Relaxed point defects in CsScO2 (P63/mmc)

Each is one defect in a periodic cell, named by the atoms that it adds and removes. Nearby atoms may have rearranged, and its site needn't be the most stable one. Unless it was free, the lattice is the bulk crystal's, which may come from another functional.

O in place of one Sc atom (Cs18O37Sc17, charge -1), relaxed in r2SCAN:
72
Lattice="10.0041 0 0 5.002 8.6638 0 0 0 13.4017" pbc="T T T"
Sc 3.282 0.039 0.006
Sc 1.666 2.832 0.01
Sc 10.011 5.785 0.026
Sc 8.415 3.007 0.119
Sc 6.798 5.802 0.115
Sc 13.185 5.778 0.091
Sc 11.594 8.536 0.09
O 6.748 1.917 0.994
O 5.029 4.89 0.996
O 3.375 1.954 1.102
O 9.997 2.254 1.147
O 8.32 4.813 1.103
O 11.63 4.807 1.07
O 6.946 7.542 1.146
O 9.974 7.676 1.067
O 12.969 7.492 1.218
Cs 8.373 0.954 3.088
Cs 5.01 6.779 3.094
Cs 1.669 0.971 3.227
Cs 5.028 0.969 3.332
Cs 3.349 3.871 3.331
Cs 6.679 3.86 3.443
Cs 10.017 3.862 3.441
Cs 8.355 6.747 3.438
Cs 11.664 6.739 3.496
O 6.68 1.931 5.635
O 5.014 4.815 5.634
O 3.344 1.928 5.657
O 10.03 1.933 5.659
O 8.339 4.812 5.685
O 11.692 4.794 5.678
O 6.691 7.717 5.657
O 9.999 7.725 5.679
O 13.354 7.708 5.652
Sc 0.027 0.013 6.646
Sc 3.339 0.008 6.715
Sc 6.669 0.026 6.664
Sc 1.678 2.884 6.716
Sc 5.016 2.894 6.707
Sc 8.357 2.881 6.715
Sc 3.359 5.759 6.662
Sc 6.674 5.794 6.712
Sc 10.014 5.779 6.753
O 8.344 0.987 7.721
O 5.029 6.729 7.722
O 11.656 6.727 7.724
O 1.679 0.968 7.765
O 5.038 0.981 7.752
O 6.663 3.845 7.763
O 10.013 3.849 7.773
O 3.371 3.87 7.752
O 8.341 6.744 7.771
Cs 13.31 7.682 9.713
Cs 3.372 1.948 9.994
Cs 8.335 4.814 10.019
Cs 6.691 1.913 10.081
Cs 5.007 4.833 10.087
Cs 11.674 4.797 10.139
Cs 9.995 7.704 10.14
Cs 10.02 1.884 10.238
Cs 6.646 7.73 10.225
O 8.305 0.472 12.183
O 2.002 1.163 12.244
O 4.574 6.951 12.189
O 6.701 3.87 12.339
O 9.96 3.859 12.323
O 8.317 6.707 12.323
O 5.067 0.98 12.361
O 3.379 3.904 12.364
O 11.547 6.669 12.351
O 14.606 8.432 12.355
Sc 5.037 2.912 13.36

O in place of one Sc atom (Cs18O37Sc17, charge -3), loosely relaxed in r2SCAN:
72
Lattice="10.0041 0 0 5.002 8.6638 0 0 0 13.4017" pbc="T T T"
Sc 10.085 5.831 0.042
O 14.09 7.763 0.807
O 8.402 4.864 1.025
O 11.707 4.851 1.027
O 10.017 7.735 1.019
O 3.393 1.98 1.068
O 6.689 1.972 1.094
O 10.041 2.312 1.106
O 5.037 4.817 1.1
O 7.021 7.569 1.092
O 12.766 7.543 1.436
Cs 1.594 0.924 2.889
Cs 8.344 0.954 3.179
Cs 4.977 6.74 3.245
Cs 4.989 0.946 3.252
Cs 3.303 3.832 3.267
Cs 6.676 3.862 3.285
Cs 10 3.854 3.339
Cs 8.336 6.736 3.302
Cs 11.599 6.707 3.609
O 3.326 1.91 5.625
O 6.672 1.907 5.62
O 4.995 4.804 5.628
O 6.668 7.683 5.648
O 9.998 1.919 5.654
O 8.348 4.811 5.667
O 11.662 4.795 5.698
O 9.987 7.692 5.698
O 13.331 7.687 5.665
Sc 5 2.878 6.644
Sc 6.677 0.003 6.714
Sc 1.658 2.86 6.68
Sc 8.344 2.871 6.688
Sc 3.342 5.766 6.726
Sc 6.668 5.773 6.689
Sc 9.981 5.753 6.743
Sc 5.006 8.66 6.693
Sc 8.318 8.658 6.663
O 1.667 0.952 7.726
O 5.006 0.963 7.707
O 8.332 0.958 7.731
O 3.339 3.836 7.709
O 6.671 3.837 7.691
O 5.005 6.723 7.731
O 9.994 3.836 7.763
O 8.326 6.724 7.761
O 11.678 6.734 7.766
Cs 3.382 1.945 9.998
Cs 6.687 1.949 9.992
Cs 5.04 4.792 9.988
Cs 8.347 4.813 10.127
Cs 11.706 4.823 10.089
Cs 10.041 7.717 10.058
Cs 6.685 7.721 10.196
Cs 10.037 1.908 10.293
Cs 13.404 7.73 10.306
O 5.117 6.382 12.138
O 1.988 1.173 12.201
O 8.069 1.195 12.21
O 8.415 6.774 12.238
O 5.058 1.01 12.319
O 3.408 3.909 12.33
O 6.698 3.869 12.343
O 10.069 3.929 12.255
O 11.751 6.813 12.314
Sc 3.335 0.025 13.335
Sc 6.674 0.125 13.343
Sc 5.035 2.968 13.347
Sc 1.69 2.923 13.359
Sc 8.396 2.905 13.385
Sc 3.469 5.864 13.392
Sc 6.71 5.86 13.365

O in place of one Sc atom (Cs18O37Sc17, charge -2, atomic moments summing to 0.9 μB), loosely relaxed in r2SCAN:
72
Lattice="10.0041 0 0 5.002 8.6638 0 0 0 13.4017" pbc="T T T"
Sc 3.296 0.032 0.007
Sc 6.694 0.026 0.001
Sc 11.644 2.848 0.038
Sc 8.355 2.853 0.03
Sc 10 5.815 0.023
Sc 6.813 5.78 0.097
Sc 13.187 5.776 0.095
O 9.999 7.699 1.035
O 3.336 1.971 1.124
O 6.653 1.977 1.119
O 8.351 4.845 1.079
O 11.649 4.844 1.082
O 4.996 4.857 1.066
O 9.997 2.256 1.166
O 6.974 7.533 1.167
O 13.023 7.534 1.164
Cs 5.008 6.795 3.037
Cs 8.364 0.974 3.143
Cs 1.661 0.98 3.208
Cs 5.004 0.972 3.271
Cs 3.345 3.877 3.371
Cs 6.672 3.881 3.373
Cs 10.011 3.887 3.387
Cs 8.358 6.755 3.415
Cs 11.66 6.756 3.427
O 3.332 1.924 5.641
O 6.67 1.925 5.64
O 5.002 4.815 5.639
O 10.005 1.928 5.661
O 8.332 4.808 5.682
O 11.675 4.807 5.683
O 6.673 7.699 5.654
O 10.003 7.703 5.678
O 13.337 7.699 5.653
Sc 3.336 0.008 6.69
Sc 6.668 0.009 6.684
Sc 10.003 0.005 6.666
Sc 5.001 2.878 6.688
Sc 8.347 2.874 6.721
Sc 11.661 2.875 6.725
Sc 3.339 5.775 6.681
Sc 6.665 5.776 6.682
Sc 10.004 5.776 6.742
O 1.676 0.955 7.741
O 5.002 0.965 7.729
O 8.327 0.955 7.736
O 3.346 3.851 7.738
O 6.657 3.85 7.736
O 5.001 6.732 7.74
O 10.004 3.844 7.765
O 8.339 6.735 7.758
O 11.668 6.735 7.757
Cs 3.345 1.929 10.046
Cs 6.645 1.929 10.035
Cs 4.99 4.787 10
Cs 6.679 7.687 9.997
Cs 13.311 7.687 9.988
Cs 8.336 4.765 10.097
Cs 11.656 4.769 10.101
Cs 9.996 7.695 10.159
Cs 9.999 1.815 10.462
O 4.99 6.626 12.206
O 1.976 1.159 12.266
O 8.014 1.16 12.262
O 9.999 3.886 12.331
O 8.342 6.711 12.301
O 11.653 6.715 12.301
O 4.998 8.004 12.327
O 4.996 1.004 12.371
O 3.358 3.917 12.36
O 6.637 3.919 12.359
Sc 5 2.945 13.381

Cs in place of one O atom (Cs19O35Sc18, charge +3), relaxed in r2SCAN:
72
Lattice="10.0041 0 0 5.002 8.6638 0 0 0 13.4017" pbc="T T T"
O 3.296 2.006 0.95
O 6.713 2.006 0.95
O 8.287 4.74 0.95
O 11.722 4.74 0.948
O 5.002 4.813 0.999
O 6.583 7.693 0.952
O 10.001 7.698 1.041
O 13.429 7.698 0.951
Cs 10.004 1.923 1.359
Cs 5.009 0.974 3.262
Cs 3.323 3.849 3.29
Cs 6.692 3.85 3.296
Cs 8.338 6.738 3.288
Cs 11.684 6.737 3.265
Cs 5.01 6.76 3.299
Cs 1.756 0.926 3.901
Cs 8.258 0.917 3.906
Cs 10.017 3.95 3.903
O 3.361 1.936 5.713
O 6.647 1.934 5.715
O 5.004 4.815 5.661
O 8.318 4.826 5.712
O 11.696 4.83 5.712
O 6.672 7.68 5.713
O 10.005 7.702 5.659
O 13.336 7.677 5.715
O 10.003 1.923 5.754
Sc 5.003 2.9 6.683
Sc 3.346 5.771 6.684
Sc 6.663 5.772 6.683
Sc 1.697 2.905 6.824
Sc 8.309 2.903 6.823
Sc 10.007 5.829 6.778
Sc 5.002 8.632 6.822
Sc 8.385 8.639 6.78
Sc 11.625 8.637 6.776
O 5.003 0.934 7.791
O 1.679 0.96 7.793
O 8.328 0.958 7.796
O 3.329 3.847 7.776
O 6.677 3.849 7.776
O 10.007 3.863 7.792
O 5.005 6.746 7.776
O 8.365 6.753 7.789
O 11.646 6.753 7.791
Cs 4.993 4.809 9.941
Cs 3.341 1.908 9.967
Cs 6.654 1.908 9.965
Cs 8.338 4.824 9.964
Cs 11.663 4.825 9.968
Cs 6.684 7.692 9.964
Cs 13.318 7.688 9.965
Cs 9.996 1.921 10.074
Cs 9.998 7.699 10.156
O 3.448 3.915 12.215
O 6.555 3.917 12.212
O 5.003 6.606 12.213
O 1.585 1.008 12.415
O 5.003 0.956 12.386
O 8.417 1.008 12.412
O 10.003 3.754 12.416
O 8.342 6.742 12.383
O 11.667 6.743 12.386
Sc 1.962 3.056 13.088
Sc 8.041 3.057 13.08
Sc 5.002 8.323 13.084
Sc 5.003 2.882 13.385
Sc 6.675 5.779 13.388
Sc 10.001 5.775 13.388
Sc 13.334 5.779 13.386
Sc 8.334 8.661 13.387
Sc 11.671 8.663 13.381

Sc in place of one O atom (Cs18O35Sc19, charge +1), loosely relaxed in r2SCAN:
72
Lattice="10.0041 0 0 5.002 8.6638 0 0 0 13.4017" pbc="T T T"
Sc 3.38 0.036 0.004
Sc 6.63 0.038 0.004
Sc 5.003 2.922 0.005
Sc 6.685 5.812 0.011
Sc 10.005 5.792 0.026
Sc 13.334 5.816 0.019
O 3.354 1.959 1.037
O 6.653 1.956 1.037
O 8.327 4.838 1.026
O 11.687 4.836 1.03
O 5.005 4.859 1.044
O 10.007 7.727 1.037
O 6.791 7.674 1.158
O 13.244 7.677 1.161
Sc 5.025 8.544 1.495
Cs 6.699 3.846 3.236
Cs 4.997 0.981 3.299
Cs 3.332 3.838 3.278
Cs 10.019 3.892 3.384
Cs 8.324 6.766 3.38
Cs 11.663 6.758 3.358
Cs 1.695 1.034 3.656
Cs 8.3 1.001 3.671
Cs 4.987 6.585 3.749
O 3.353 1.941 5.692
O 6.652 1.937 5.694
O 9.998 1.944 5.699
O 5.001 4.777 5.747
O 8.309 4.808 5.664
O 11.697 4.811 5.667
O 6.659 7.694 5.704
O 10.004 7.721 5.664
O 13.336 7.69 5.719
Sc 3.362 0.002 6.725
Sc 6.633 0 6.729
Sc 4.999 2.891 6.709
Sc 8.319 2.925 6.719
Sc 11.685 2.926 6.721
Sc 10 5.787 6.719
Sc 4.999 8.653 6.744
Sc 6.69 5.745 6.751
Sc 13.305 5.748 6.756
O 10.005 3.887 7.744
O 4.998 0.937 7.777
O 1.674 0.971 7.751
O 8.329 0.971 7.758
O 3.305 3.86 7.797
O 6.696 3.865 7.796
O 5.002 6.747 7.785
O 8.355 6.732 7.76
O 11.644 6.725 7.766
Cs 10.001 1.993 9.8
Cs 6.702 7.709 9.873
Cs 13.289 7.707 9.879
Cs 6.648 1.95 10.023
Cs 3.343 1.951 10.028
Cs 4.994 4.843 10.096
Cs 8.338 4.824 10.098
Cs 11.659 4.83 10.112
Cs 10.001 7.721 10.128
O 1.799 1.077 12.238
O 8.204 1.082 12.233
O 5.003 6.754 12.327
Sc 10.001 0.155 12.4
O 5.005 0.979 12.376
O 10.007 3.797 12.426
O 3.354 3.896 12.358
O 6.656 3.9 12.357
O 8.327 6.768 12.366
O 11.689 6.772 12.373
Sc 8.235 2.962 13.344
Sc 1.775 2.964 13.35

Sc in place of one O atom (Cs18O35Sc19, charge +3), relaxed in r2SCAN:
72
Lattice="10.0041 0 0 5.002 8.6638 0 0 0 13.4017" pbc="T T T"
Sc 5.006 2.892 0.049
Sc 10.008 5.847 0.034
Sc 8.402 8.629 0.033
Sc 11.617 8.63 0.036
Sc 3.34 5.775 0.05
Sc 6.668 5.773 0.053
Sc 1.97 3.061 0.249
Sc 8.04 3.063 0.245
Sc 5.007 8.313 0.249
O 3.384 1.939 1.114
O 6.628 1.938 1.113
O 5.005 4.815 1.061
O 8.301 4.844 1.113
O 11.71 4.846 1.114
O 6.68 7.65 1.115
O 10.008 7.701 1.065
O 13.331 7.655 1.114
Cs 5.01 0.964 3.42
Cs 8.346 6.741 3.425
Cs 11.681 6.745 3.424
Cs 1.686 0.96 3.457
Cs 8.333 0.958 3.455
Cs 3.362 3.864 3.474
Cs 6.657 3.869 3.474
Cs 10.008 3.87 3.458
Cs 5.01 6.719 3.477
O 3.351 1.943 5.651
O 6.656 1.944 5.652
O 10.002 1.921 5.652
O 5.002 4.812 5.709
O 8.311 4.812 5.654
O 11.697 4.814 5.652
O 6.658 7.677 5.653
O 10.004 7.698 5.666
O 13.35 7.678 5.654
Sc 1.728 2.92 6.634
Sc 8.278 2.918 6.632
Sc 5.002 8.596 6.633
Sc 5.002 2.884 6.739
Sc 6.669 5.774 6.74
Sc 10.004 5.792 6.723
Sc 13.337 5.775 6.739
Sc 8.356 8.652 6.721
Sc 11.653 8.651 6.72
O 1.717 0.939 7.699
O 8.287 0.933 7.702
O 10.009 3.899 7.701
O 5.002 0.958 7.77
O 3.318 3.839 7.78
O 6.686 3.84 7.779
O 8.338 6.738 7.772
O 11.669 6.738 7.771
O 5.002 6.754 7.78
Cs 9.999 1.915 9.314
Cs 5 4.802 10.016
Cs 9.999 7.692 10.017
Cs 3.32 1.918 10.057
Cs 6.668 1.919 10.059
Cs 8.331 4.805 10.053
Cs 11.665 4.802 10.057
Cs 6.66 7.702 10.052
Cs 13.338 7.702 10.059
Sc 10.004 1.921 12.168
O 5.004 0.941 12.429
O 1.67 0.962 12.397
O 8.337 0.961 12.389
O 10.005 3.846 12.397
O 3.356 3.859 12.429
O 6.652 3.858 12.425
O 5.002 6.716 12.424
O 8.358 6.749 12.43
O 11.657 6.747 12.427

Sc in place of one O atom (Cs18O35Sc19, charge +5), relaxed in r2SCAN:
72
Lattice="10.0041 0 0 5.002 8.6638 0 0 0 13.4017" pbc="T T T"
Sc 6.677 5.736 0.034
Sc 9.885 5.547 0.157
O 11.744 4.802 0.855
O 10.138 7.602 0.947
O 6.585 2.004 1.041
O 5 4.768 1.037
Sc 1.196 0.564 1.115
O 2.796 1.838 1.112
O 8.336 4.703 1.089
O 9.253 0.233 1.166
O 7.053 7.515 1.164
Cs 3.298 3.844 3.338
Cs 4.934 0.968 3.361
Cs 6.631 3.864 3.432
Cs 11.663 6.745 3.401
Cs 4.989 6.755 3.442
Cs 9.986 3.83 3.506
Cs 8.345 6.712 3.559
Cs 8.262 0.995 3.657
Cs 1.66 0.969 3.97
O 11.629 4.82 5.639
O 3.311 1.942 5.702
O 6.589 1.937 5.692
O 9.955 1.957 5.721
O 4.954 4.816 5.66
O 8.318 4.802 5.68
O 6.633 7.674 5.709
O 9.981 7.714 5.658
O 13.3 7.694 5.661
Sc 6.598 0.006 6.692
Sc 4.962 2.904 6.687
Sc 8.286 2.918 6.74
Sc 6.631 5.768 6.726
Sc 9.972 5.783 6.725
Sc 13.299 5.766 6.657
Sc 11.637 2.934 6.775
Sc 8.335 8.643 6.793
Sc 14.958 8.648 6.774
O 4.947 0.932 7.785
O 1.628 0.958 7.78
O 8.296 0.966 7.751
O 3.269 3.871 7.777
O 6.636 3.873 7.756
O 9.989 3.878 7.795
O 4.972 6.747 7.761
O 8.324 6.748 7.794
O 11.629 6.738 7.762
Cs 13.281 7.7 9.717
Cs 3.287 1.915 9.939
Cs 6.592 1.949 9.891
Cs 9.944 1.945 9.934
Cs 4.974 4.818 9.928
Cs 11.634 4.832 9.932
Cs 8.298 4.81 10.012
Cs 6.648 7.69 10.005
Cs 9.991 7.694 9.998
O 8.022 1.213 12.172
O 3.405 3.802 12.268
O 4.898 0.988 12.445
O 6.611 3.862 12.374
O 5.13 6.566 12.358
O 8.448 6.596 12.377
O 9.952 3.728 12.495
O 1.159 0.913 12.568
Sc 14.314 8.422 12.649
O 12.525 7.242 12.69
Sc 1.789 3.049 13.156
Sc 8.131 2.934 13.296
Sc 3.48 5.563 13.307
Sc 6.538 0.227 13.392
Sc 5.075 2.941 13.358
Sc 8.597 8.341 13.353

Sc in place of one O atom (Cs18O35Sc19, charge +4, atomic moments summing to 0.4 μB), loosely relaxed in r2SCAN:
72
Lattice="10.0041 0 0 5.002 8.6638 0 0 0 13.4017" pbc="T T T"
Sc 6.674 5.77 0.038
Sc 9.875 5.621 0.14
Sc 8.562 8.442 0.068
O 11.72 4.84 0.912
O 2.845 1.659 1.025
O 4.987 4.766 1.044
O 10.136 7.642 1.002
Sc 0.993 0.55 1.094
O 6.609 1.998 1.053
O 8.33 4.76 1.07
O 14.115 8.417 1.102
O 6.999 7.527 1.204
Cs 3.317 3.834 3.313
Cs 4.978 0.977 3.392
Cs 6.662 3.874 3.418
Cs 11.703 6.761 3.387
Cs 10.01 3.875 3.507
Cs 5.027 6.741 3.466
Cs 8.321 1.024 3.562
Cs 8.366 6.736 3.554
Cs 1.696 0.985 3.924
O 3.329 1.949 5.707
O 6.618 1.942 5.675
O 9.978 1.96 5.719
O 4.968 4.813 5.663
O 8.323 4.822 5.694
O 11.664 4.827 5.651
O 6.655 7.69 5.719
O 9.996 7.726 5.667
O 13.322 7.711 5.658
Sc 6.62 0.019 6.681
Sc 4.978 2.909 6.693
Sc 8.304 2.922 6.727
Sc 6.653 5.775 6.731
Sc 9.99 5.794 6.738
Sc 13.316 5.766 6.657
Sc 9.981 0.003 6.751
Sc 11.655 2.941 6.78
Sc 8.351 8.656 6.804
O 8.311 0.984 7.742
O 4.969 0.948 7.79
O 1.646 0.971 7.791
O 3.29 3.873 7.785
O 6.652 3.873 7.757
O 10.005 3.89 7.794
O 4.993 6.75 7.753
O 11.645 6.747 7.758
O 8.342 6.759 7.805
Cs 13.3 7.707 9.656
Cs 6.606 1.953 9.902
Cs 9.951 1.957 9.95
Cs 4.971 4.814 9.937
Cs 3.284 1.918 9.979
Cs 8.304 4.823 10.022
Cs 11.655 4.841 9.981
Cs 6.659 7.709 10.014
Cs 10.011 7.712 10.075
O 8.02 1.213 12.196
O 3.355 3.777 12.336
O 5.101 6.497 12.287
O 4.927 0.98 12.443
O 9.956 3.833 12.428
O 6.623 3.863 12.381
O 8.413 6.677 12.403
O 12.399 7.165 12.516
O 0.996 0.897 12.565
Sc 14.247 8.318 12.56
Sc 8.179 2.954 13.316
Sc 11.688 3.045 13.275
Sc 3.44 5.56 13.319
Sc 6.554 0.203 13.392
Sc 5.08 2.937 13.355

Sc in place of one Cs atom (Cs17O36Sc19, charge +2), loosely relaxed in r2SCAN:
72
Lattice="10.0041 0 0 5.002 8.6638 0 0 0 13.4017" pbc="T T T"
Sc 1.758 2.939 0.13
Sc 8.253 2.939 0.129
Sc 5.005 8.562 0.132
O 3.305 1.888 0.996
O 6.704 1.888 0.993
O 10.006 1.925 1.027
O 5.003 4.812 1.031
O 8.389 4.804 0.995
O 11.625 4.804 0.995
O 6.689 7.748 0.997
O 10.007 7.701 1.015
O 13.324 7.747 0.994
Cs 1.676 0.968 3.407
Cs 5.009 0.968 3.39
Cs 8.343 0.967 3.405
Cs 3.338 3.862 3.418
Cs 6.677 3.858 3.419
Cs 10.013 3.858 3.407
Cs 5.004 6.744 3.422
Cs 8.342 6.745 3.385
Cs 11.683 6.742 3.392
O 3.331 1.922 5.636
O 6.668 1.923 5.635
O 5 4.813 5.629
O 8.336 4.815 5.637
O 11.664 4.817 5.638
O 6.669 7.701 5.636
O 9.998 7.701 5.629
O 13.332 7.701 5.635
O 10.002 1.925 5.652
Sc 6.667 0 6.682
Sc 10.001 0.019 6.711
Sc 4.998 2.89 6.691
Sc 8.347 2.878 6.711
Sc 11.652 2.876 6.712
Sc 6.665 5.776 6.688
Sc 10.002 5.776 6.68
Sc 13.336 5.776 6.69
Sc 8.34 8.662 6.678
O 1.663 0.963 7.747
O 4.999 0.965 7.734
O 8.331 0.961 7.743
O 6.665 3.849 7.737
O 3.333 3.851 7.737
O 10.001 3.853 7.746
O 4.998 6.738 7.735
O 8.331 6.738 7.737
O 11.672 6.738 7.735
Cs 3.295 1.913 9.911
Cs 6.702 1.917 9.915
Cs 8.349 4.773 9.901
Cs 11.646 4.78 9.908
Cs 6.644 7.728 9.899
Cs 13.352 7.727 9.912
Cs 10.002 7.7 10.036
Cs 4.996 4.813 10.08
Sc 10.007 1.921 11.27
O 1.473 1.073 12.164
O 8.537 1.074 12.161
O 10.007 3.618 12.162
O 5.003 0.931 12.363
O 3.338 3.851 12.385
O 6.67 3.852 12.386
O 5.005 6.735 12.387
O 8.367 6.754 12.363
O 11.645 6.753 12.362
Sc 5.004 2.907 13.371
Sc 3.354 5.766 13.371
Sc 6.656 5.766 13.367
Sc 10.006 5.855 13.396
Sc 8.405 8.625 13.395
Sc 11.604 8.623 13.396

Sc in place of one Cs atom (Cs17O36Sc19, charge +1, atomic moments summing to 0.4 μB), loosely relaxed in r2SCAN:
72
Lattice="10.0041 0 0 5.002 8.6638 0 0 0 13.4017" pbc="T T T"
Sc 1.775 2.952 0.187
Sc 8.231 2.953 0.188
Sc 5.004 8.54 0.188
O 3.328 1.897 1.031
O 6.677 1.898 1.031
O 5.002 4.814 1.035
O 8.368 4.825 1.032
O 11.641 4.824 1.031
O 6.693 7.722 1.032
O 10.006 7.703 1.001
O 13.317 7.722 1.031
O 10.005 1.926 1.07
Cs 1.681 0.963 3.423
Cs 5.008 0.963 3.354
Cs 8.335 0.965 3.423
Cs 3.341 3.863 3.423
Cs 6.675 3.858 3.425
Cs 10.011 3.86 3.424
Cs 5.003 6.734 3.425
Cs 8.343 6.746 3.353
Cs 11.682 6.741 3.354
O 3.35 1.935 5.601
O 6.649 1.935 5.599
O 10.003 1.923 5.619
O 5.001 4.811 5.622
O 8.316 4.822 5.6
O 11.686 4.821 5.602
O 6.666 7.676 5.599
O 10.001 7.696 5.575
O 13.337 7.677 5.599
Sc 10.004 5.78 6.647
Sc 8.341 8.661 6.644
Sc 11.665 8.66 6.647
Sc 10.001 0.017 6.697
Sc 5 2.88 6.674
Sc 8.351 2.876 6.697
Sc 11.652 2.875 6.701
Sc 6.672 5.777 6.67
Sc 13.332 5.777 6.67
O 1.7 0.938 7.644
O 8.299 0.94 7.639
O 10 3.889 7.646
O 5 0.952 7.704
O 3.33 3.848 7.721
O 6.669 3.847 7.72
O 4.999 6.739 7.72
O 8.34 6.741 7.708
O 11.664 6.742 7.705
Cs 3.251 1.931 9.916
Cs 6.753 1.927 9.917
Cs 8.367 4.745 9.897
Cs 11.63 4.738 9.912
Cs 6.626 7.758 9.896
Cs 13.381 7.77 9.911
Cs 10.011 7.704 9.993
Cs 4.994 4.806 10.051
Sc 10.001 1.923 11.47
O 1.535 1.037 12.289
O 8.467 1.038 12.291
O 10.003 3.698 12.287
O 5.002 0.945 12.364
O 3.328 3.848 12.406
O 6.677 3.849 12.406
O 5.004 6.746 12.406
O 11.656 6.749 12.363
O 8.356 6.75 12.361
Sc 5.003 2.904 13.38
Sc 3.348 5.769 13.381
Sc 6.658 5.769 13.377
Sc 10.005 5.836 13.382
Sc 8.387 8.635 13.383
Sc 11.623 8.636 13.384
